Relaxed crystal structures

LiPt7 (Fm-3m), relaxed in LDA:
{"group": "Fm-3m", "cell": {"a": 7.7}, "sites": [["Li", "4a", 0, 0, 0], ["Pt", "4b", 0.5, 0.5, 0.5], ["Pt", "24d", 0, 0.25, 0.25]]}
